Relaxed structures from a DFT study of CH3I adsorbed on N-terminated ε-TaN(10-11)

They can include metastable forms and reference structures, such as a clean host or a free molecule. Learned potentials proposed many of the starting structures, and made any amorphous part.

A slab (CH3IN48Ta48), relaxed in rev-vdW-DF2 with the first 56 atoms held:
101
Lattice="10.7408 0 0 0 10.4199 0 0 0 25" pbc="T T F"
N 3.712 1.023 6
N 9.083 3.628 6
N 3.712 6.233 6
N 9.083 8.838 6
Ta 5.541 0 6.553
Ta 0.17 2.605 6.553
Ta 5.541 5.21 6.553
Ta 0.17 7.815 6.553
Ta 2.224 0 6.961
N 7.594 0.559 6.961
Ta 7.594 2.605 6.961
N 2.224 3.164 6.961
Ta 2.224 5.21 6.961
N 7.594 5.769 6.961
Ta 7.594 7.815 6.961
N 2.224 8.374 6.961
Ta 9.648 0 7.369
Ta 4.277 2.605 7.369
Ta 9.648 5.21 7.369
Ta 4.277 7.815 7.369
N 0.735 1.023 7.922
N 6.106 3.628 7.922
N 0.735 6.233 7.922
N 6.106 8.838 7.922
N 5.292 1.023 8.447
N 10.662 3.628 8.447
N 5.292 6.233 8.447
N 10.662 8.838 8.447
Ta 7.12 0 9
Ta 1.75 2.605 9
Ta 7.12 5.21 9
Ta 1.75 7.815 9
Ta 3.803 0 9.408
N 9.174 0.559 9.408
Ta 9.174 2.605 9.408
N 3.803 3.164 9.408
Ta 3.803 5.21 9.408
N 9.174 5.769 9.408
Ta 9.174 7.815 9.408
N 3.803 8.374 9.408
Ta 0.486 0 9.816
Ta 5.857 2.605 9.816
Ta 0.486 5.21 9.816
Ta 5.857 7.815 9.816
N 2.315 1.023 10.369
N 7.685 3.628 10.369
N 2.315 6.233 10.369
N 7.685 8.838 10.369
N 6.872 1.023 10.894
N 1.501 3.628 10.894
N 6.872 6.233 10.894
N 1.501 8.838 10.894
Ta 8.7 0 11.447
Ta 3.33 2.605 11.447
Ta 8.7 5.21 11.447
Ta 3.33 7.815 11.447
Ta 0.016 2.594 11.845
Ta 5.392 5.194 11.848
N 0.017 0.553 11.861
N 5.384 3.156 11.854
N 0.009 5.762 11.855
Ta 0.023 7.803 11.855
N 5.375 8.367 11.853
Ta 5.383 10.41 11.857
Ta 2.074 0.003 12.273
Ta 7.439 2.602 12.262
Ta 2.062 5.206 12.268
Ta 7.433 7.812 12.268
N 3.899 1.038 12.791
N 9.273 3.628 12.792
N 3.902 6.226 12.79
N 9.275 8.837 12.796
N 8.414 0.999 13.33
N 3.044 3.605 13.331
N 8.414 6.211 13.337
N 3.046 8.801 13.361
Ta 10.357 0.03 13.939
Ta 4.984 2.612 13.925
Ta 10.344 5.231 13.936
Ta 4.981 7.821 13.921
N 1.618 0.621 14.298
Ta 1.484 2.617 14.265
N 7.003 3.194 14.315
Ta 6.862 5.203 14.266
N 1.635 5.785 14.331
Ta 1.48 7.793 14.295
N 7.009 8.401 14.327
Ta 6.871 10.412 14.267
Ta 9.095 2.636 14.593
Ta 3.734 5.226 14.587
Ta 9.101 7.847 14.591
Ta 3.736 10.415 14.629
N 5.39 0.976 15.144
N 10.733 3.59 15.163
N 5.37 6.187 15.16
N 10.714 8.814 15.171
I 3.06 8.862 16.863
H 0.545 9.837 17.406
C 1.425 9.908 18.052
H 1.782 0.512 18.192
H 1.327 9.354 18.99

A slab (CH3IN48Ta48), relaxed in rev-vdW-DF2 with the first 56 atoms held:
101
Lattice="10.7408 0 0 0 10.4199 0 0 0 25" pbc="T T F"
N 3.712 1.023 6
N 9.083 3.628 6
N 3.712 6.233 6
N 9.083 8.838 6
Ta 5.541 0 6.553
Ta 0.17 2.605 6.553
Ta 5.541 5.21 6.553
Ta 0.17 7.815 6.553
Ta 2.224 0 6.961
N 7.594 0.559 6.961
Ta 7.594 2.605 6.961
N 2.224 3.164 6.961
Ta 2.224 5.21 6.961
N 7.594 5.769 6.961
Ta 7.594 7.815 6.961
N 2.224 8.374 6.961
Ta 9.648 0 7.369
Ta 4.277 2.605 7.369
Ta 9.648 5.21 7.369
Ta 4.277 7.815 7.369
N 0.735 1.023 7.922
N 6.106 3.628 7.922
N 0.735 6.233 7.922
N 6.106 8.838 7.922
N 5.292 1.023 8.447
N 10.662 3.628 8.447
N 5.292 6.233 8.447
N 10.662 8.838 8.447
Ta 7.12 0 9
Ta 1.75 2.605 9
Ta 7.12 5.21 9
Ta 1.75 7.815 9
Ta 3.803 0 9.408
N 9.174 0.559 9.408
Ta 9.174 2.605 9.408
N 3.803 3.164 9.408
Ta 3.803 5.21 9.408
N 9.174 5.769 9.408
Ta 9.174 7.815 9.408
N 3.803 8.374 9.408
Ta 0.486 0 9.816
Ta 5.857 2.605 9.816
Ta 0.486 5.21 9.816
Ta 5.857 7.815 9.816
N 2.315 1.023 10.369
N 7.685 3.628 10.369
N 2.315 6.233 10.369
N 7.685 8.838 10.369
N 6.872 1.023 10.894
N 1.501 3.628 10.894
N 6.872 6.233 10.894
N 1.501 8.838 10.894
Ta 8.7 0 11.447
Ta 3.33 2.605 11.447
Ta 8.7 5.21 11.447
Ta 3.33 7.815 11.447
Ta 0.021 2.589 11.848
Ta 5.386 10.409 11.845
N 0.013 0.551 11.854
N 5.379 3.157 11.855
Ta 5.393 5.198 11.855
N 0.005 5.762 11.852
Ta 0.013 7.805 11.857
N 5.387 8.368 11.861
Ta 7.433 2.601 12.268
Ta 2.063 5.207 12.268
Ta 7.444 7.818 12.273
Ta 2.068 10.417 12.262
N 3.902 1.023 12.792
N 9.273 3.621 12.79
N 3.904 6.232 12.796
N 9.269 8.853 12.791
N 8.414 1 13.331
N 3.044 3.606 13.337
N 3.044 8.814 13.33
N 8.417 6.196 13.36
Ta 10.354 0.007 13.925
Ta 4.974 2.626 13.936
Ta 10.351 5.215 13.92
Ta 4.986 7.845 13.938
Ta 6.854 0.012 14.265
N 1.633 0.589 14.314
Ta 1.492 2.598 14.266
N 7.005 3.18 14.331
Ta 6.851 5.188 14.295
N 1.639 5.796 14.327
Ta 1.501 7.807 14.267
N 6.989 8.436 14.298
Ta 3.725 0.031 14.593
Ta 9.104 2.62 14.587
Ta 3.731 5.242 14.591
Ta 9.107 7.809 14.628
N 0.02 8.79 15.144
N 5.362 0.985 15.163
N -0.001 3.582 15.16
N 5.343 6.21 15.17
I 8.429 6.254 16.859
H 5.937 7.303 17.37
C 6.797 7.304 18.047
H 7.19 8.302 18.257
H 6.642 6.705 18.949

A slab (CH3IN48Ta48), relaxed in rev-vdW-DF2 with the first 56 atoms held:
101
Lattice="10.7408 0 0 0 10.4199 0 0 0 25" pbc="T T F"
N 3.712 1.023 6
N 9.083 3.628 6
N 3.712 6.233 6
N 9.083 8.838 6
Ta 5.541 0 6.553
Ta 0.17 2.605 6.553
Ta 5.541 5.21 6.553
Ta 0.17 7.815 6.553
Ta 2.224 0 6.961
N 7.594 0.559 6.961
Ta 7.594 2.605 6.961
N 2.224 3.164 6.961
Ta 2.224 5.21 6.961
N 7.594 5.769 6.961
Ta 7.594 7.815 6.961
N 2.224 8.374 6.961
Ta 9.648 0 7.369
Ta 4.277 2.605 7.369
Ta 9.648 5.21 7.369
Ta 4.277 7.815 7.369
N 0.735 1.023 7.922
N 6.106 3.628 7.922
N 0.735 6.233 7.922
N 6.106 8.838 7.922
N 5.292 1.023 8.447
N 10.662 3.628 8.447
N 5.292 6.233 8.447
N 10.662 8.838 8.447
Ta 7.12 0 9
Ta 1.75 2.605 9
Ta 7.12 5.21 9
Ta 1.75 7.815 9
Ta 3.803 0 9.408
N 9.174 0.559 9.408
Ta 9.174 2.605 9.408
N 3.803 3.164 9.408
Ta 3.803 5.21 9.408
N 9.174 5.769 9.408
Ta 9.174 7.815 9.408
N 3.803 8.374 9.408
Ta 0.486 0 9.816
Ta 5.857 2.605 9.816
Ta 0.486 5.21 9.816
Ta 5.857 7.815 9.816
N 2.315 1.023 10.369
N 7.685 3.628 10.369
N 2.315 6.233 10.369
N 7.685 8.838 10.369
N 6.872 1.023 10.894
N 1.501 3.628 10.894
N 6.872 6.233 10.894
N 1.501 8.838 10.894
Ta 8.7 0 11.447
Ta 3.33 2.605 11.447
Ta 8.7 5.21 11.447
Ta 3.33 7.815 11.447
N 0.005 0.551 11.848
Ta 5.387 5.199 11.846
Ta 0.02 7.8 11.85
Ta 0.014 2.596 11.855
N 5.386 3.158 11.86
N 0.013 5.762 11.855
N 5.378 8.364 11.854
Ta 5.394 10.407 11.856
Ta 7.442 2.609 12.277
Ta 2.067 5.208 12.264
Ta 7.432 7.809 12.267
Ta 2.065 10.416 12.268
N 3.903 1.023 12.798
N 9.272 3.642 12.788
N 3.903 6.233 12.792
N 9.269 8.835 12.789
N 3.039 3.605 13.333
N 8.41 6.208 13.33
N 3.041 8.813 13.34
N 8.419 0.985 13.383
Ta 10.358 0.015 13.91
Ta 4.983 2.638 13.933
Ta 10.352 5.225 13.93
Ta 4.976 7.834 13.937
N 1.639 0.588 14.327
Ta 1.492 2.599 14.265
N 6.983 3.223 14.308
Ta 6.856 5.219 14.27
N 1.635 5.805 14.316
Ta 1.485 7.813 14.27
N 7.006 8.388 14.328
Ta 6.834 10.396 14.272
Ta 3.733 0.029 14.59
Ta 9.102 2.613 14.623
Ta 3.727 5.243 14.593
Ta 9.104 7.831 14.583
N 5.356 1.001 15.166
N 0.018 3.59 15.151
N 5.362 6.198 15.164
N 10.732 8.809 15.17
I 8.268 1.329 17.047
H 10.455 10.162 17.247
C 10.124 0.523 17.94
H 0.066 1.377 17.971
H 9.861 0.151 18.935

A slab (CH3IN48Ta48), relaxed in rev-vdW-DF2 with the first 56 atoms held:
101
Lattice="10.7408 0 0 0 10.4199 0 0 0 25" pbc="T T F"
N 3.712 1.023 6
N 9.083 3.628 6
N 3.712 6.233 6
N 9.083 8.838 6
Ta 5.541 0 6.553
Ta 0.17 2.605 6.553
Ta 5.541 5.21 6.553
Ta 0.17 7.815 6.553
Ta 2.224 0 6.961
N 7.594 0.559 6.961
Ta 7.594 2.605 6.961
N 2.224 3.164 6.961
Ta 2.224 5.21 6.961
N 7.594 5.769 6.961
Ta 7.594 7.815 6.961
N 2.224 8.374 6.961
Ta 9.648 0 7.369
Ta 4.277 2.605 7.369
Ta 9.648 5.21 7.369
Ta 4.277 7.815 7.369
N 0.735 1.023 7.922
N 6.106 3.628 7.922
N 0.735 6.233 7.922
N 6.106 8.838 7.922
N 5.292 1.023 8.447
N 10.662 3.628 8.447
N 5.292 6.233 8.447
N 10.662 8.838 8.447
Ta 7.12 0 9
Ta 1.75 2.605 9
Ta 7.12 5.21 9
Ta 1.75 7.815 9
Ta 3.803 0 9.408
N 9.174 0.559 9.408
Ta 9.174 2.605 9.408
N 3.803 3.164 9.408
Ta 3.803 5.21 9.408
N 9.174 5.769 9.408
Ta 9.174 7.815 9.408
N 3.803 8.374 9.408
Ta 0.486 0 9.816
Ta 5.857 2.605 9.816
Ta 0.486 5.21 9.816
Ta 5.857 7.815 9.816
N 2.315 1.023 10.369
N 7.685 3.628 10.369
N 2.315 6.233 10.369
N 7.685 8.838 10.369
N 6.872 1.023 10.894
N 1.501 3.628 10.894
N 6.872 6.233 10.894
N 1.501 8.838 10.894
Ta 8.7 0 11.447
Ta 3.33 2.605 11.447
Ta 8.7 5.21 11.447
Ta 3.33 7.815 11.447
Ta 0.016 2.594 11.845
Ta 5.391 5.194 11.848
N 0.017 0.553 11.861
N 5.384 3.156 11.854
N 0.009 5.762 11.855
Ta 0.023 7.803 11.855
N 5.375 8.367 11.853
Ta 5.383 10.41 11.857
Ta 2.074 0.003 12.273
Ta 7.439 2.602 12.262
Ta 2.062 5.206 12.268
Ta 7.433 7.812 12.268
N 3.899 1.038 12.791
N 9.273 3.628 12.792
N 3.902 6.226 12.79
N 9.275 8.837 12.796
N 8.414 0.999 13.33
N 3.044 3.605 13.331
N 8.414 6.211 13.337
N 3.046 8.801 13.361
Ta 10.357 0.03 13.938
Ta 4.984 2.612 13.925
Ta 10.344 5.231 13.936
Ta 4.981 7.821 13.921
N 1.618 0.621 14.298
Ta 1.484 2.617 14.265
N 7.003 3.194 14.315
Ta 6.862 5.203 14.266
N 1.635 5.785 14.331
Ta 1.48 7.793 14.295
N 7.009 8.401 14.327
Ta 6.871 10.412 14.267
Ta 9.095 2.636 14.593
Ta 3.734 5.226 14.587
Ta 9.101 7.847 14.591
Ta 3.736 10.415 14.629
N 5.39 0.976 15.144
N 10.733 3.59 15.163
N 5.37 6.188 15.16
N 10.714 8.815 15.171
I 3.055 8.867 16.864
H 0.547 9.868 17.384
C 1.419 9.923 18.042
H 1.786 0.522 18.195
H 1.303 9.364 18.974

A slab (CH3IN48Ta48), relaxed in rev-vdW-DF2 with the first 56 atoms held:
101
Lattice="10.7408 0 0 0 10.4199 0 0 0 25" pbc="T T F"
N 3.712 1.023 6
N 9.083 3.628 6
N 3.712 6.233 6
N 9.083 8.838 6
Ta 5.541 0 6.553
Ta 0.17 2.605 6.553
Ta 5.541 5.21 6.553
Ta 0.17 7.815 6.553
Ta 2.224 0 6.961
N 7.594 0.559 6.961
Ta 7.594 2.605 6.961
N 2.224 3.164 6.961
Ta 2.224 5.21 6.961
N 7.594 5.769 6.961
Ta 7.594 7.815 6.961
N 2.224 8.374 6.961
Ta 9.648 0 7.369
Ta 4.277 2.605 7.369
Ta 9.648 5.21 7.369
Ta 4.277 7.815 7.369
N 0.735 1.023 7.922
N 6.106 3.628 7.922
N 0.735 6.233 7.922
N 6.106 8.838 7.922
N 5.292 1.023 8.447
N 10.662 3.628 8.447
N 5.292 6.233 8.447
N 10.662 8.838 8.447
Ta 7.12 0 9
Ta 1.75 2.605 9
Ta 7.12 5.21 9
Ta 1.75 7.815 9
Ta 3.803 0 9.408
N 9.174 0.559 9.408
Ta 9.174 2.605 9.408
N 3.803 3.164 9.408
Ta 3.803 5.21 9.408
N 9.174 5.769 9.408
Ta 9.174 7.815 9.408
N 3.803 8.374 9.408
Ta 0.486 0 9.816
Ta 5.857 2.605 9.816
Ta 0.486 5.21 9.816
Ta 5.857 7.815 9.816
N 2.315 1.023 10.369
N 7.685 3.628 10.369
N 2.315 6.233 10.369
N 7.685 8.838 10.369
N 6.872 1.023 10.894
N 1.501 3.628 10.894
N 6.872 6.233 10.894
N 1.501 8.838 10.894
Ta 8.7 0 11.447
Ta 3.33 2.605 11.447
Ta 8.7 5.21 11.447
Ta 3.33 7.815 11.447
Ta 5.386 5.199 11.845
Ta 0.021 7.799 11.848
N 0.005 0.552 11.852
Ta 0.013 2.595 11.857
N 5.387 3.158 11.861
N 0.013 5.761 11.854
N 5.379 8.367 11.855
Ta 5.393 10.408 11.855
Ta 7.444 2.608 12.273
Ta 2.068 5.207 12.262
Ta 7.433 7.811 12.268
Ta 2.063 10.417 12.268
N 3.904 1.022 12.796
N 9.269 3.643 12.791
N 3.902 6.233 12.792
N 9.273 8.831 12.79
N 3.044 3.604 13.33
N 8.414 6.21 13.331
N 3.044 8.816 13.337
N 8.417 0.986 13.361
Ta 10.351 0.006 13.92
Ta 4.986 2.635 13.938
Ta 10.355 5.217 13.925
Ta 4.974 7.836 13.936
N 1.639 0.586 14.327
Ta 1.501 2.597 14.267
N 6.988 3.226 14.299
Ta 6.854 5.222 14.265
N 1.633 5.799 14.315
Ta 1.491 7.808 14.266
N 7.005 8.39 14.331
Ta 6.851 10.397 14.295
Ta 3.731 0.032 14.591
Ta 9.106 2.6 14.629
Ta 3.725 5.241 14.593
Ta 9.104 7.83 14.587
N 0.02 3.581 15.144
N 5.344 1 15.171
N 5.362 6.195 15.163
N -0.001 8.792 15.16
I 8.429 1.045 16.861
H 5.925 2.057 17.38
C 6.79 2.088 18.049
H 7.166 3.098 18.234
H 6.657 1.504 18.963
